Relaxed structures: amorphous Fe77B15Cu8

A learned potential made each cell by melting and quenching, and DFT then relaxed it at 0 K.

A cell of the glass, with its volume free (B14Cu8Fe75), relaxed in r2SCAN:
97
Lattice="10.2362 0 0 0 10.2362 0 0 0 10.2362" pbc="T T T"
Fe 10.096 9.612 0.108
Fe 3.507 2.815 0.163
Fe 6.617 3.808 0.252
Fe 9.387 3.096 0.533
Fe 0.806 6.963 0.643
Fe 3.388 7.639 0.93
Fe 5.52 8.92 1.022
Fe 3.076 0.18 1.148
Fe 5.361 1.385 1.124
B 1.518 8.861 1.216
B 9.28 1.164 1.313
Fe 5.47 6.289 1.324
Fe 8.363 7.348 1.251
Fe 7.886 9.8 1.299
Fe 2.777 5.337 1.607
Fe 7.442 2.073 1.947
Fe 1.74 2.822 2.031
Fe 5.094 3.97 1.994
Fe 7.798 5.049 1.98
Fe 0.853 0.463 2.236
B 3.792 2.27 2.207
Fe 0.121 5.358 2.308
Fe 10.041 8.507 2.512
Fe 9.603 2.781 2.932
Fe 1.953 7.629 2.882
Fe 6.284 7.608 2.989
Cu 4.045 8.874 3.005
B 7.999 8.763 3.072
Fe 6.225 10.214 3.098
B 7.073 3.545 3.193
Fe 8.871 0.423 3.416
Fe 4.034 6.348 3.359
Fe 3.125 0.908 3.57
Fe 3.274 3.935 3.641
B 1.987 5.665 3.59
Fe 5.336 2.308 3.693
Fe 8.422 6.844 3.783
Fe 6.138 5.146 3.925
Fe 8.66 4.588 4.306
Fe 0.884 4.089 4.385
B 9.161 8.709 4.447
Fe 1.012 1.637 4.502
Fe 0.427 6.831 4.524
Fe 7.808 2.292 4.648
B 5.404 7.071 4.728
Fe 0.78 9.405 4.894
Cu 7.095 8.678 5.041
B 4.291 1.289 5.177
Cu 2.956 7.831 5.155
Fe 4.689 9.402 5.228
Fe 6.301 0.764 5.391
Fe 2.936 2.863 5.645
Fe 4.527 5.294 5.698
Fe 2.209 5.516 5.766
Fe 8.829 0.224 5.886
Fe 7.148 6.284 5.881
Fe 2.551 0.248 6.06
Fe 9.733 2.757 6.104
Cu 5.432 3.1 6.121
B 0.464 0.854 6.336
Fe 9.932 5.333 6.253
Cu 7.569 3.988 6.406
Fe 9.088 7.903 6.448
Fe 5.191 7.425 6.649
B 1.306 3.957 6.675
Fe 1.268 7.722 6.816
Fe 4.526 1.128 7.18
Fe 6.36 9.34 7.308
Fe 7.181 1.535 7.422
Fe 1.659 2.044 7.508
Fe 3.637 9.018 7.613
Fe 3.317 6.45 7.792
Cu 3.3 3.939 7.851
Fe 5.78 5.199 7.899
Fe 8.464 5.822 7.943
B 6.846 7.177 7.897
Fe 0.774 9.765 7.857
Cu 8.581 9.735 8.173
Fe 9.625 1.528 8.281
Fe 1.017 5.912 8.348
Fe 0.138 3.735 8.391
Fe 8.029 3.529 8.662
Fe 5.443 2.674 8.785
Fe 3.049 0.72 8.961
Fe 9.617 7.664 8.958
Fe 5.027 7.547 9.127
Fe 5.5 0.157 9.267
Fe 2.023 8.306 9.316
Fe 7.288 8.513 9.601
Fe 7.028 6.123 9.793
B 2.487 6.213 9.845
B 3.889 9.177 9.787
Fe 7.68 1.312 9.878
Fe 4.289 5.117 9.852
Cu 1.114 1.701 10.095
Fe 9.347 5.345 10.145
Fe 1.45 4.333 10.231

A cell of the glass, with its volume free (B16Cu8Fe79), relaxed in r2SCAN:
103
Lattice="10.4039 0 0 0 10.4039 0 0 0 10.4039" pbc="T T T"
Fe 9.263 3.825 0.061
Fe 9.597 6.183 0.122
Cu 6.734 3.792 0.189
Fe 4.748 9.778 0.163
Fe 3.53 1.53 0.269
Fe 2.687 5.603 0.343
Fe 1.503 2.991 0.401
Fe 9.925 1.487 0.656
Fe 4.374 7.438 0.693
Cu 6.724 0.962 0.825
Fe 6.957 6.269 0.841
B 2.703 10.217 0.81
Fe 6.736 8.76 1.053
Cu 1.076 7.344 1.367
Cu 9.121 8.151 1.537
Fe 4.871 5.184 1.58
Fe 0.67 9.802 1.663
Fe 5.301 2.807 1.824
Fe 0.724 4.875 1.8
B 9.95 3.122 1.963
Fe 3.012 3.797 2.089
Cu 8.469 0.039 2.168
Fe 4.709 0.516 2.227
Fe 2.159 1.186 2.236
Fe 8.651 4.827 2.236
B 5.069 8.927 2.177
Fe 3.015 8.892 2.35
Fe 7.902 2.478 2.546
B 1.189 2.979 2.732
Fe 2.78 6.372 2.845
Fe 5.162 7.121 3.019
Fe 7.678 7.074 3.063
Fe 10.27 1.317 3.195
Fe 6.617 4.982 3.398
Fe 10.226 6.482 3.399
B 1.338 8.02 3.446
Fe 6.819 9.313 3.487
B 6.002 3.142 3.738
B 3.385 0.539 3.801
Fe 3.942 2.513 3.789
Fe 9.685 9.146 3.792
Fe 10.067 3.683 4.009
Fe 4.395 4.881 4.219
Fe 1.69 9.887 4.19
Fe 5.991 1.21 4.326
B 8.539 5.406 4.269
Fe 1.965 4.526 4.374
Fe 4.521 9.223 4.359
Fe 8.376 0.759 4.617
Fe 1.721 1.934 4.648
B 1.516 6.531 4.654
Fe 7.884 3.344 4.884
B 0.101 0.352 5.118
Fe 6.075 7.317 5.186
Fe 8.576 7.474 5.192
Cu 3.562 6.976 5.381
Fe 0.58 8.112 5.509
B 3.298 3.048 5.627
Fe 10.126 5.429 5.679
Fe 4.014 0.85 5.799
Fe 5.559 3.375 5.772
Fe 6.607 9.776 5.868
Fe 9.825 2.075 6.053
Fe 7.698 5.46 6.297
Cu 2.712 9.138 6.263
Fe 9.081 9.621 6.367
Fe 1.382 3.535 6.597
Fe 3.625 4.757 6.76
Fe 1.623 6.229 6.802
Fe 6.998 1.607 6.867
Fe 1.525 0.986 7.063
Fe 4.868 8.703 7.084
Fe 5.524 6.112 7.174
Fe 7.32 7.851 7.283
B 5.267 0.491 7.391
Fe 8.465 3.472 7.474
Fe 3.945 2.444 7.623
Fe 9.644 7.216 7.606
Fe 0.968 9.041 7.834
Cu 6.072 3.748 8.146
Fe 9.586 0.661 8.221
Fe 10.126 4.979 8.169
Fe 3.418 6.923 8.276
B 8.914 9.099 8.325
Fe 3.451 0.098 8.432
Fe 6.799 10.006 8.57
Fe 0.288 2.707 8.75
Fe 2.275 4.42 8.687
Fe 7.657 5.605 8.805
B 2.392 2.179 8.938
B 4.099 8.636 9.062
Fe 5.527 1.577 9.25
Fe 1.156 6.687 9.182
Fe 5.864 7.682 9.192
Fe 7.993 2.03 9.317
Fe 5.101 5.545 9.517
Fe 1.299 0.525 9.733
Fe 8.096 7.827 9.664
Fe 10.351 8.617 9.865
Fe 4.094 3.564 10.027
B 0.726 4.762 10.025
Fe 2.382 8.598 10.105
Fe 8.624 10.122 10.228

A cell of the glass, with its volume free (B14Cu8Fe75), relaxed in r2SCAN:
97
Lattice="10.2519 0 0 0 10.2519 0 0 0 10.2519" pbc="T T T"
Fe 9.31 4.058 0.128
Fe 7.403 1.728 0.337
Fe 2.74 6.516 0.302
Cu 9.168 8.302 0.395
Fe 10.045 0.329 0.487
Fe 4.114 4.041 0.559
B 9.36 2.214 0.795
Fe 2.191 0.348 1.225
Fe 4.156 1.695 1.19
Fe 1.542 4.543 1.247
B 5.865 3.003 1.269
B 7.885 5.178 1.279
Fe 7.166 9.604 1.337
Fe 5.248 7.757 1.35
Fe 5.857 5.274 1.703
B 0.693 9.043 1.672
Fe 7.746 7.178 1.966
Fe 7.784 3.306 2.103
Fe 0.856 6.962 2.066
Fe 2.738 8.35 2.071
Fe 0.531 2.386 2.313
Fe 9.65 5.086 2.325
Fe 4.521 9.853 2.401
Fe 8.633 1.123 2.496
Fe 6.224 1.251 2.509
B 0.389 0.284 2.603
Fe 2.822 2.975 2.633
Fe 3.453 5.584 2.656
Fe 9.075 9.017 2.832
B 6.084 6.773 3.081
B 6.24 8.6 3.077
Fe 5.393 3.531 3.239
Fe 7.59 5.272 3.497
Fe 2.306 0.665 3.658
Fe 1.304 4.873 3.73
B 2.146 7.099 3.743
Fe 4.367 7.561 3.703
Fe 0.929 8.903 3.861
Fe 9.596 6.986 4.026
Fe 9.443 3.207 4.067
Cu 4.484 1.588 4.214
Fe 7.405 10.003 4.354
Fe 9.801 0.814 4.551
B 9.366 5.094 4.597
Fe 7.309 2.168 4.67
Fe 5.408 5.518 4.655
Fe 7.13 7.482 4.724
Fe 3.414 3.925 4.788
Fe 5.152 9.503 4.858
Fe 1.417 2.493 5.025
Fe 2.924 8.74 5.116
Fe 2.781 6.172 5.499
Fe 9.115 8.846 5.613
Fe 7.59 4.371 5.653
Fe 0.596 4.654 6.012
Cu 0.813 7.563 5.974
Cu 1.244 0.006 6.078
Fe 5.43 3.306 6.075
Fe 4.785 7.403 6.175
Fe 5.899 0.904 6.258
Fe 3.377 1.28 6.359
Fe 9.341 2.593 6.447
Cu 8.865 6.348 6.376
B 4.449 5.149 6.452
Fe 8.27 0.487 6.827
Fe 6.86 8.639 6.873
Fe 2.776 3.95 7.025
Fe 6.378 6.005 7.348
Cu 1.3 1.982 7.615
Cu 2.378 8.463 7.564
Fe 4.565 9.613 7.616
Fe 8.106 4.203 7.987
Fe 1.143 6.324 7.97
Fe 3.581 6.264 7.997
B 6.464 0.03 8.073
Cu 6.695 2.149 8.206
B 5.125 7.644 8.187
Fe 9.07 7.939 8.214
Fe 0.064 9.967 8.164
Fe 0.269 4.088 8.339
Fe 5.007 4.135 8.31
B 9.357 5.804 8.386
Fe 3.8 2.125 8.634
Fe 9.274 1.985 8.898
Fe 2.452 0.234 9.008
Fe 8.078 10.101 9.232
Fe 2.428 4.456 9.251
Fe 6.527 8.317 9.465
Fe 5.182 6.181 9.765
Fe 7.871 6.285 9.821
Fe 3.841 8.578 9.826
Fe 5.4 0.3 9.928
B 5.428 2.551 9.875
Fe 1.274 8.452 9.928
Fe 6.781 4.144 9.973
Fe 0.193 6.196 10.143
Fe 1.403 2.351 10.173

A cell of the glass, with its volume free (B16Cu8Fe79), relaxed in r2SCAN:
103
Lattice="10.4062 0 0 0 10.4062 0 0 0 10.4062" pbc="T T T"
B 0.197 2.814 0.006
B 6.827 2.333 0.164
Fe 6.538 4.409 0.229
B 9.993 7.206 0.422
Fe 9.548 4.814 0.562
Fe 4.86 8.734 0.577
Fe 3.807 0.551 0.711
Fe 1.097 8.91 0.773
Fe 8.054 0.752 0.953
B 4.655 4.056 1.226
Fe 1.283 4.081 1.335
Fe 5.238 6.106 1.28
Cu 3.055 7.244 1.32
Fe 5.634 2.057 1.739
Fe 9.078 8.84 1.664
Fe 1.639 0.875 1.81
Fe 9.982 2.356 1.826
B 9.074 6.659 1.759
B 10.008 0.256 1.921
Fe 6.994 7.697 1.87
Fe 3.245 2.748 2.059
Fe 7.792 3.068 2.07
Fe 7.593 5.36 2.126
Fe 6.299 10.023 2.094
Fe 0.694 6.838 2.256
Fe 2.929 9.396 2.481
Fe 3.155 5.148 2.565
Fe 5.567 4.258 2.949
Cu 4.851 7.922 3.004
Fe 9.897 4.936 3.147
Fe 4.415 0.7 3.288
B 6.262 6.343 3.338
Fe 8.48 0.586 3.382
B 0.211 1.131 3.36
B 7.663 9.024 3.423
Fe 0.522 9.334 3.415
Fe 1.173 3.034 3.625
Fe 8.544 7.104 3.71
Cu 2.539 7.391 3.807
Fe 2.273 0.883 4.274
Cu 6.405 2.227 4.276
Fe 9.063 2.917 4.269
Fe 3.879 3.21 4.434
Fe 7.226 4.842 4.466
Fe 2.131 5.144 4.671
Fe 4.677 5.935 4.694
Fe 6.441 10.212 4.661
Fe 0.301 6.891 4.78
Cu 3.986 9.005 4.934
B 0.24 4.426 5.048
Fe 6.57 7.778 5.004
Fe 9.138 9.229 5.005
Fe 0.17 0.949 5.36
Fe 4.221 0.938 5.747
Fe 1.445 9.266 5.74
B 8.427 7.406 5.813
Fe 1.937 3.064 5.92
Fe 9.009 5.424 5.96
Cu 8.321 1.017 6.056
Fe 7.428 3.252 6.248
Fe 2.539 7.18 6.315
B 5.523 9.37 6.322
Fe 9.94 3.105 6.468
Fe 3.57 5.088 6.603
Fe 4.902 3.101 6.746
Fe 6.288 5.26 6.759
Fe 0.933 5.352 6.943
Fe 5.018 7.333 6.924
Fe 10.078 7.815 6.887
Fe 7.631 9.154 6.932
Cu 1.996 0.96 7.07
Fe 6.149 0.887 7.156
Fe 3.507 9.357 7.336
Fe 10.147 10.186 7.51
B 8.508 2.351 7.811
Fe 7.744 6.959 7.782
Fe 2.821 3.404 8.166
Fe 8.64 4.47 8.198
Fe 1.486 8.038 8.317
Fe 4.067 1.147 8.409
Fe 0.168 2.02 8.403
Fe 5.713 9.145 8.421
Fe 6.553 2.938 8.542
B 2.514 5.641 8.454
Fe 8.088 0.517 8.744
Fe 4.75 5.036 8.656
B 6.868 5.272 8.783
Fe 9.947 6.377 8.779
Fe 0.826 4.284 9.143
Fe 3.631 7.428 9.197
Fe 1.956 10.24 9.326
Fe 9.631 8.743 9.367
B 4.01 9.72 9.389
Fe 5.896 6.96 9.551
Fe 5.91 0.572 9.942
Fe 8.676 2.73 9.881
Fe 4.578 2.79 10.017
Fe 2.15 2.219 10.179
Fe 1.397 6.441 10.234
Cu 7.352 8.97 10.207
Fe 10.259 0.593 10.292
Fe 8.031 6.53 10.28
Fe 3.16 4.779 10.371
